Relaxed point defects in GeSi3Mn4Co4Ni4 (P4mm)

Each is one defect in a periodic cell, named by the atoms that it adds and removes. Nearby atoms may have rearranged, and its site needn't be the most stable one. Unless it was free, the lattice is the bulk crystal's, which may come from another functional.

One Co vacancy (Co15Ge4Mn16Ni16Si12, net moment 80.8 μB), relaxed in r2SCAN:
63
Lattice="5.7229 5.7229 -5.5507 5.7229 -5.7229 -5.5507 -5.7229 -5.7229 -5.5507" pbc="T T T"
Ni 1.465 -4.26 -12.506
Ni 4.29 -4.289 -12.52
Ni 7.202 -1.494 -12.525
Ge -0.001 -5.714 -11.096
Mn 2.865 -5.725 -11.103
Si 2.864 -2.862 -11.072
Mn 5.705 -2.847 -11.089
Ge 0.002 0.002 -11.091
Ge 5.731 -0.001 -11.096
Mn 0.131 -8.71 -10.962
Mn 2.736 0.131 -10.962
Co -1.423 -7.183 -9.705
Co 1.441 -7.125 -9.702
Co -1.441 -4.28 -9.701
Co 1.446 -4.277 -9.7
Co 4.274 -4.281 -9.699
Co 1.443 -1.485 -9.699
Co -1.426 -1.426 -9.696
Co 4.262 -1.423 -9.705
Co 7.166 -1.441 -9.701
Co 4.321 1.441 -9.702
Co 9.961 1.443 -9.699
Si -0.002 -2.866 -8.354
Si 5.723 -2.864 -8.365
Si 8.579 -0.002 -8.354
Mn 0.127 0.127 -8.445
Si -0.017 -8.573 -8.334
Mn -0.001 -5.719 -8.315
Si 2.861 -5.721 -8.349
Mn 2.872 -2.859 -8.333
Si 2.873 -0.017 -8.334
Mn 5.726 -0.001 -8.315
Ni 1.463 -4.258 -6.955
Ni -1.415 -1.415 -6.99
Ni 1.434 -1.433 -6.969
Ni 4.229 1.479 -6.974
Ni 4.197 4.197 -7
Ni -4.243 -7.146 -6.936
Ni -1.502 -7.123 -6.92
Ni -1.487 -4.291 -6.943
Ni 4.3 -4.243 -6.936
Ni 4.323 -1.502 -6.92
Ni 7.155 -1.487 -6.943
Ni 1.447 1.447 -6.883
Mn 2.864 -5.732 -5.558
Mn -0.002 -2.858 -5.553
Mn 5.714 2.864 -5.558
Si -2.853 -2.853 -5.546
Si 2.861 -2.859 -5.521
Ge -0.008 -0.008 -5.528
Mn 2.876 -0.018 -5.538
Si 2.858 2.858 -5.507
Co 1.439 1.439 -4.151
Co 1.446 -4.277 -4.15
Co -1.473 -1.473 -4.141
Co 1.442 -1.449 -4.148
Mn -3.018 -3.018 -2.942
Si 0.002 -2.862 -2.798
Mn 2.864 -2.851 -2.782
Mn -0.025 -0.025 -2.776
Si 2.859 0 -2.815
Mn 2.874 2.874 -2.8
Ni 1.448 1.448 -1.471
